Relaxed structures: Ag(001) on Li2CO3(001) (zabuyelite structure)

The metal film is strained to fit the substrate, and the learned potential PET-MAD placed it. DFT then relaxed the substrate's upper half and the film's two nearest planes, with the rest of the film rigid.

The interface (40 Ag, 16 C, 32 Li and 48 O atoms), relaxed in r2SCAN+rVV10:
136
Lattice="-0.249 8.5185 0 -9.6758 0 0 0 0 28.7931" pbc="T T F"
Li -6.498 2.327 5.521
Li -1.66 2.327 5.521
O -7.174 4.049 5.5
O -2.336 4.049 5.5
Li -9.041 6.586 5.521
Li -4.203 6.586 5.521
O -9.717 8.308 5.5
O -4.88 8.308 5.5
C -8.885 0.899 5.733
C -4.047 0.899 5.733
O -9.525 2.003 5.687
O -4.688 2.003 5.687
C -6.591 5.158 5.733
C -1.753 5.158 5.733
O -7.231 6.263 5.687
O -2.393 6.263 5.687
O -7.619 0.909 6.04
O -2.781 0.909 6.04
O -5.324 5.168 6.04
O -0.486 5.168 6.04
Li -8.913 3.711 6.153
Li -4.075 3.711 6.153
Li -6.618 7.97 6.153
Li -1.78 7.97 6.153
Li -7.358 1.071 8.017
Li -2.52 1.071 8.017
Li -5.063 5.33 8.017
Li -0.225 5.33 8.017
O -8.629 3.892 8.146
O -3.791 3.892 8.146
O -6.335 8.151 8.146
O -1.497 8.151 8.146
O -6.721 2.788 8.451
O -1.883 2.788 8.451
C -7.38 3.88 8.468
C -2.542 3.88 8.468
O -9.265 7.048 8.451
O -4.427 7.048 8.451
C -5.085 8.139 8.468
C -0.247 8.139 8.468
O -9.091 0.723 8.811
O -4.253 0.723 8.811
O -6.797 4.982 8.811
O -1.959 4.982 8.811
Li -4.92 2.534 8.936
Li -0.082 2.534 8.936
Li -7.464 6.793 8.936
Li -2.626 6.793 8.936
Li -8.753 0.885 10.768
Li -3.952 0.866 10.815
Li -6.464 5.124 10.777
Li -1.654 5.14 10.804
O -9.424 2.708 10.891
O -4.631 2.672 10.916
O -7.144 6.928 10.885
O -2.316 6.966 10.921
O -6.96 0.607 11.222
C -4.03 3.773 11.233
O -4.668 4.872 11.233
C -6.561 8.032 11.233
C -8.861 3.79 11.319
C -1.739 8.05 11.321
O -2.184 0.601 11.483
O -2.776 3.75 11.541
O -9.56 4.857 11.464
O -7.608 3.791 11.608
O -5.319 8.01 11.582
O -0.476 8.058 11.568
Li -1.478 2.36 11.662
Li -8.862 6.628 11.669
Li -4.058 6.569 11.742
Li -6.352 2.307 11.76
O -1.207 2.482 13.607
Li -2.507 3.897 13.569
O -8.599 6.733 13.621
Li -9.822 8.185 13.649
Li -5.066 8.19 13.599
O -6.092 2.467 13.739
Li -7.296 3.95 13.663
O -3.797 6.737 13.712
Li -2.352 0.977 13.764
Li -9.752 5.254 13.767
O -4.15 1.396 13.935
O -1.884 5.614 13.925
C -9.644 2.487 13.993
C -4.811 2.486 13.978
C -2.519 6.72 13.962
C -7.359 6.767 14.002
O -9.009 1.383 14.11
O -6.702 5.674 14.107
O -9.063 3.599 14.24
O -4.236 3.599 14.233
O -1.911 7.816 14.221
O -6.809 7.892 14.252
Li -7.192 1.12 14.532
Li -4.893 5.348 14.455
Ag -3.247 3.714 17.023
Ag -0.345 4.55 17.043
Ag -1.364 7.127 17.032
Ag -5.059 0.298 17.066
Ag -2.196 1.157 17.076
Ag -8.98 1.981 17.078
Ag -6.133 2.832 17.087
Ag -7.117 5.402 17.061
Ag -4.249 6.281 17.133
Ag -8.175 7.956 17.092
Ag -0.231 0.291 19.1
Ag -7.023 1.147 19.109
Ag -4.138 2.006 19.089
Ag -1.269 2.855 19.08
Ag -8.073 3.706 19.095
Ag -5.189 4.549 19.099
Ag -2.295 5.408 19.077
Ag -9.113 6.252 19.08
Ag -6.229 7.109 19.107
Ag -3.332 7.975 19.113
Ag -5.063 0.297 21.163
Ag -2.185 1.149 21.163
Ag -8.983 2.001 21.163
Ag -6.105 2.853 21.163
Ag -3.227 3.704 21.163
Ag -0.349 4.556 21.163
Ag -7.147 5.408 21.163
Ag -4.269 6.26 21.163
Ag -1.391 7.112 21.163
Ag -8.189 7.964 21.163
Ag -0.225 0.297 23.201
Ag -7.023 1.149 23.201
Ag -4.145 2.001 23.201
Ag -1.267 2.853 23.201
Ag -8.065 3.704 23.201
Ag -5.187 4.556 23.201
Ag -2.309 5.408 23.201
Ag -9.107 6.26 23.201
Ag -6.229 7.112 23.201
Ag -3.352 7.964 23.201

The substrate's slab alone (16 C, 32 Li and 48 O atoms), relaxed in r2SCAN+rVV10:
96
Lattice="-0.249 8.5185 0 -9.6758 0 0 0 0 28.7931" pbc="T T F"
Li -6.498 2.327 5.521
Li -1.66 2.327 5.521
O -7.174 4.049 5.5
O -2.336 4.049 5.5
Li -9.041 6.586 5.521
Li -4.203 6.586 5.521
O -9.717 8.308 5.5
O -4.88 8.308 5.5
C -8.885 0.899 5.733
C -4.047 0.899 5.733
O -9.525 2.003 5.687
O -4.688 2.003 5.687
C -6.591 5.158 5.733
C -1.753 5.158 5.733
O -7.231 6.263 5.687
O -2.393 6.263 5.687
O -7.619 0.909 6.04
O -2.781 0.909 6.04
O -5.324 5.168 6.04
O -0.486 5.168 6.04
Li -8.913 3.711 6.153
Li -4.075 3.711 6.153
Li -6.618 7.97 6.153
Li -1.78 7.97 6.153
Li -7.358 1.071 8.017
Li -2.52 1.071 8.017
Li -5.063 5.33 8.017
Li -0.225 5.33 8.017
O -8.629 3.892 8.146
O -3.791 3.892 8.146
O -6.335 8.151 8.146
O -1.497 8.151 8.146
O -6.721 2.788 8.451
O -1.883 2.788 8.451
C -7.38 3.88 8.468
C -2.542 3.88 8.468
O -9.265 7.048 8.451
O -4.427 7.048 8.451
C -5.085 8.139 8.468
C -0.247 8.139 8.468
O -9.091 0.723 8.811
O -4.253 0.723 8.811
O -6.797 4.982 8.811
O -1.959 4.982 8.811
Li -4.92 2.534 8.936
Li -0.082 2.534 8.936
Li -7.464 6.793 8.936
Li -2.626 6.793 8.936
Li -8.751 0.881 10.76
Li -3.927 0.878 10.788
Li -6.457 5.136 10.764
Li -1.633 5.144 10.782
O -9.419 2.689 10.88
O -4.604 2.681 10.892
O -7.137 6.935 10.88
O -2.303 6.958 10.895
O -6.955 0.614 11.216
C -4.011 3.785 11.215
O -4.658 4.881 11.219
C -6.552 8.04 11.215
C -8.847 3.787 11.257
O -9.528 4.865 11.345
C -1.719 8.05 11.264
O -2.145 0.614 11.367
O -7.591 3.783 11.546
O -2.759 3.767 11.527
O -5.304 8.024 11.542
O -0.459 8.042 11.533
Li -1.472 2.358 11.65
Li -6.335 2.325 11.681
Li -8.86 6.603 11.658
Li -4.038 6.59 11.682
Li -2.495 3.913 13.538
Li -5.04 8.195 13.542
O -1.207 2.496 13.612
Li -7.296 3.943 13.554
O -8.597 6.739 13.625
Li -9.838 8.185 13.551
O -6.084 2.465 13.66
O -3.783 6.743 13.656
Li -2.342 1.02 13.891
O -4.151 1.394 13.925
C -4.809 2.488 13.929
C -2.509 6.736 13.932
O -9.004 1.367 14.016
C -9.627 2.482 13.951
Li -9.741 5.283 13.979
O -1.882 5.622 13.96
O -6.69 5.654 14.004
C -7.34 6.753 13.959
O -1.906 7.836 14.148
O -9.027 3.582 14.192
O -4.239 3.602 14.168
Li -4.887 5.333 14.224
O -6.768 7.865 14.216
Li -7.197 1.071 14.255

The substrate's slab alone (16 C, 32 Li and 48 O atoms), relaxed in r2SCAN+rVV10:
96
Lattice="-0.249 8.5185 0 -9.6758 0 0 0 0 28.7931" pbc="T T F"
Li -6.498 2.327 5.521
Li -1.66 2.327 5.521
O -7.174 4.049 5.5
O -2.336 4.049 5.5
Li -9.041 6.586 5.521
Li -4.203 6.586 5.521
O -9.717 8.308 5.5
O -4.88 8.308 5.5
C -8.885 0.899 5.733
C -4.047 0.899 5.733
O -9.525 2.003 5.687
O -4.688 2.003 5.687
C -6.591 5.158 5.733
C -1.753 5.158 5.733
O -7.231 6.263 5.687
O -2.393 6.263 5.687
O -7.619 0.909 6.04
O -2.781 0.909 6.04
O -5.324 5.168 6.04
O -0.486 5.168 6.04
Li -8.913 3.711 6.153
Li -4.075 3.711 6.153
Li -6.618 7.97 6.153
Li -1.78 7.97 6.153
Li -7.358 1.071 8.017
Li -2.52 1.071 8.017
Li -5.063 5.33 8.017
Li -0.225 5.33 8.017
O -8.629 3.892 8.146
O -3.791 3.892 8.146
O -6.335 8.151 8.146
O -1.497 8.151 8.146
O -6.721 2.788 8.451
O -1.883 2.788 8.451
C -7.38 3.88 8.468
C -2.542 3.88 8.468
O -9.265 7.048 8.451
O -4.427 7.048 8.451
C -5.085 8.139 8.468
C -0.247 8.139 8.468
O -9.091 0.723 8.811
O -4.253 0.723 8.811
O -6.797 4.982 8.811
O -1.959 4.982 8.811
Li -4.92 2.534 8.936
Li -0.082 2.534 8.936
Li -7.464 6.793 8.936
Li -2.626 6.793 8.936
Li -8.693 0.893 10.752
Li -3.855 0.893 10.752
Li -6.398 5.152 10.752
Li -1.56 5.152 10.752
O -9.359 2.704 10.878
O -4.521 2.704 10.878
O -7.065 6.963 10.878
O -2.227 6.963 10.878
O -6.891 0.639 11.237
O -2.053 0.639 11.237
C -8.776 3.807 11.22
C -3.938 3.807 11.22
O -9.435 4.898 11.237
O -4.597 4.898 11.237
C -6.482 8.066 11.22
C -1.644 8.066 11.22
O -7.527 3.794 11.544
O -2.689 3.794 11.544
O -5.232 8.053 11.544
O -0.394 8.053 11.544
Li -6.254 2.356 11.672
Li -1.416 2.356 11.672
Li -8.797 6.615 11.672
Li -3.959 6.615 11.672
Li -7.24 3.979 13.531
Li -2.402 3.979 13.531
Li -9.784 8.238 13.531
Li -4.946 8.238 13.531
O -5.987 2.522 13.643
O -1.149 2.522 13.643
O -8.53 6.782 13.643
O -3.692 6.782 13.643
O -8.918 1.427 13.995
O -4.081 1.427 13.995
C -9.56 2.532 13.953
C -4.722 2.532 13.953
O -6.624 5.686 13.995
O -1.786 5.686 13.995
C -7.266 6.791 13.953
C -2.428 6.791 13.953
Li -7.109 1.105 14.166
Li -2.271 1.105 14.166
O -8.977 3.641 14.193
O -4.139 3.641 14.193
Li -9.653 5.364 14.166
Li -4.815 5.364 14.166
O -6.683 7.9 14.193
O -1.845 7.9 14.193

The strained film alone (40 Ag atoms), relaxed in r2SCAN+rVV10:
40
Lattice="-0.249 8.5185 0 -9.6758 0 0 0 0 28.7931" pbc="T T F"
Ag -5.01 0.348 16.441
Ag -2.132 1.199 16.441
Ag -8.93 2.051 16.441
Ag -6.052 2.903 16.441
Ag -3.175 3.755 16.441
Ag -0.297 4.607 16.441
Ag -7.095 5.459 16.441
Ag -4.217 6.311 16.441
Ag -1.339 7.162 16.441
Ag -8.137 8.014 16.441
Ag -0.172 0.348 18.466
Ag -6.97 1.2 18.466
Ag -4.092 2.051 18.466
Ag -1.214 2.903 18.466
Ag -8.012 3.755 18.466
Ag -5.134 4.607 18.466
Ag -2.256 5.459 18.466
Ag -9.054 6.311 18.466
Ag -6.176 7.162 18.466
Ag -3.299 8.014 18.466
Ag -5.008 0.349 20.535
Ag -2.13 1.201 20.535
Ag -8.928 2.053 20.535
Ag -6.05 2.905 20.535
Ag -3.172 3.756 20.535
Ag -0.295 4.608 20.535
Ag -7.093 5.46 20.535
Ag -4.215 6.312 20.535
Ag -1.337 7.164 20.535
Ag -8.135 8.016 20.535
Ag -0.17 0.349 22.573
Ag -6.968 1.201 22.573
Ag -4.09 2.053 22.573
Ag -1.212 2.905 22.573
Ag -8.01 3.756 22.573
Ag -5.133 4.608 22.573
Ag -2.255 5.46 22.573
Ag -9.053 6.312 22.573
Ag -6.175 7.164 22.573
Ag -3.297 8.016 22.573
